Relaxed structures: I4/mmm In(110) on Pnnm CuSe2(010)

10 cells of In(110) on 6 of CuSe2(010), with [3-3-1] along [001]; the film is strained by +1.2% and +0.5% in the plane and −1.4% along its normal. The learned potential PET-MAD placed the film on the substrate, for up to three pairs of terminations. DFT then relaxed up to 6 Å on each side of the interface, with the rest of the substrate held and the rest of the film rigid, and the same atoms of each slab alone.

The interface (Cu24In50Se48), relaxed in r2SCAN+rVV10:
122
Lattice="7.4743 0 0 0 15.018 0 0 0 35.84" pbc="T T F"
Se 3.728 3.913 6.683
Se 7.465 3.913 6.683
Se 3.728 8.919 6.683
Se 7.465 8.919 6.683
Se 3.728 13.925 6.683
Se 7.465 13.925 6.683
Cu 1.86 2.552 7.595
Cu 5.598 2.552 7.595
Cu 1.86 7.558 7.595
Cu 5.598 7.558 7.595
Cu 1.86 12.564 7.595
Cu 5.598 12.564 7.595
Se 3.731 0.889 7.956
Se 7.468 0.889 7.956
Se 3.731 5.895 7.956
Se 7.468 5.895 7.956
Se 3.731 10.901 7.956
Se 7.468 10.901 7.956
Se 1.863 3.469 9.875
Se 5.6 3.469 9.875
Se 1.863 8.475 9.875
Se 5.6 8.475 9.875
Se 1.863 13.481 9.875
Se 5.6 13.481 9.875
Cu 3.731 0.02 10.507
Cu 7.468 0.02 10.507
Cu 3.731 5.026 10.507
Cu 7.468 5.026 10.507
Cu 3.731 10.032 10.507
Cu 7.468 10.032 10.507
Se 1.865 1.563 11.237
Se 5.602 1.563 11.237
Se 1.865 6.569 11.237
Se 5.602 6.569 11.237
Se 1.865 11.575 11.237
Se 5.602 11.575 11.237
Se 0.025 9.074 12.95
Se 3.704 9.079 12.947
Se 0 4.035 12.998
Se 3.723 4.029 13.004
Se 0.021 14.098 12.979
Se 3.71 14.104 12.978
Cu 1.86 2.493 13.617
Cu 1.869 7.497 13.596
Cu 5.597 7.521 13.615
Cu 1.867 12.52 13.641
Cu 5.606 12.534 13.639
Cu 5.599 2.489 13.661
Se 3.732 5.955 14.343
Se 7.473 5.963 14.336
Se 0.011 0.993 14.386
Se 3.705 0.995 14.385
Se 0.009 10.972 14.373
Se 3.726 10.982 14.366
Se 5.578 8.447 15.96
Se 5.596 13.354 16.131
Se 5.622 3.169 16.204
Se 1.834 8.207 16.2
Se 1.825 13.319 16.163
Cu 0.048 9.727 16.385
Cu 3.636 9.724 16.37
Cu 3.697 14.746 16.378
Cu 7.463 14.799 16.409
Se 1.875 3.748 16.471
Cu 3.944 4.918 16.549
Cu 7.287 4.916 16.52
Se 5.617 6.482 17.401
Se 2.061 7.188 18.485
Se 3.706 10.739 18.501
Se 7.372 10.705 18.534
Se 0.017 0.416 18.744
Se 3.659 0.473 18.696
In 5.614 2.293 18.666
In 1.783 2.378 18.697
In 1.806 12.79 18.724
In 5.501 13.007 18.714
In 0.176 5.123 19.341
In 3.766 4.516 19.449
In 4.711 7.385 19.885
In 1.765 9.42 19.991
In 5.538 10.04 20.505
In 2.232 12.947 21.62
In 3.501 0.784 21.683
In 5.308 13.272 21.681
In 5.932 2.591 21.782
In 1.672 3.212 21.822
In 0.226 0.19 21.857
In 5.761 5.465 22.014
In 2.711 6.133 22.089
In 0.203 7.767 22.055
In 7.392 11.193 22.541
In 3.165 9.921 22.561
In 3.723 0.12 24.724
In 0.733 1.622 24.724
In 5.218 3.124 24.724
In 2.228 4.625 24.724
In 6.713 6.127 24.724
In 3.723 7.629 24.724
In 0.733 9.131 24.724
In 5.218 10.633 24.724
In 2.228 12.134 24.724
In 6.713 13.636 24.724
In 5.966 0.866 27.025
In 2.977 2.367 27.025
In 7.461 3.869 27.025
In 4.472 5.371 27.025
In 1.482 6.873 27.025
In 5.966 8.375 27.025
In 2.977 9.876 27.025
In 7.461 11.378 27.025
In 4.472 12.88 27.025
In 1.482 14.382 27.025
In 3.724 0.119 29.327
In 0.735 1.621 29.327
In 5.219 3.122 29.327
In 2.229 4.624 29.327
In 6.714 6.126 29.327
In 3.724 7.628 29.327
In 0.735 9.13 29.327
In 5.219 10.631 29.327
In 2.229 12.133 29.327
In 6.714 13.635 29.327

The strained slab of I4/mmm In(110) alone (In50), relaxed in r2SCAN+rVV10:
50
Lattice="7.4743 0 0 0 15.018 0 0 0 22.4" pbc="T T F"
In 1.15 1.334 6.528
In 5.626 2.842 6.527
In 2.642 4.338 6.527
In 7.123 5.844 6.524
In 4.143 7.349 6.53
In 1.155 8.854 6.523
In 5.627 10.345 6.527
In 2.647 11.853 6.527
In 7.127 13.347 6.525
In 4.147 14.854 6.528
In 6.391 0.6 8.866
In 3.394 2.091 8.87
In 0.405 3.604 8.865
In 4.888 5.1 8.868
In 1.902 6.604 8.86
In 6.395 8.103 8.866
In 3.397 9.606 8.873
In 0.407 11.105 8.863
In 4.895 12.612 8.869
In 1.901 14.106 8.864
In 1.182 1.387 11.21
In 5.667 2.888 11.21
In 2.677 4.39 11.21
In 7.161 5.892 11.21
In 4.172 7.394 11.21
In 1.182 8.896 11.21
In 5.667 10.397 11.21
In 2.677 11.899 11.21
In 7.161 13.401 11.21
In 4.172 14.903 11.21
In 6.415 0.63 13.512
In 3.425 2.132 13.512
In 0.435 3.634 13.512
In 4.92 5.136 13.512
In 1.93 6.638 13.512
In 6.415 8.139 13.512
In 3.425 9.641 13.512
In 0.435 11.143 13.512
In 4.92 12.645 13.512
In 1.93 14.147 13.512
In 1.183 1.385 15.814
In 5.668 2.887 15.814
In 2.678 4.389 15.814
In 7.163 5.891 15.814
In 4.173 7.393 15.814
In 1.183 8.894 15.814
In 5.668 10.396 15.814
In 2.678 11.898 15.814
In 7.163 13.4 15.814
In 4.173 14.901 15.814
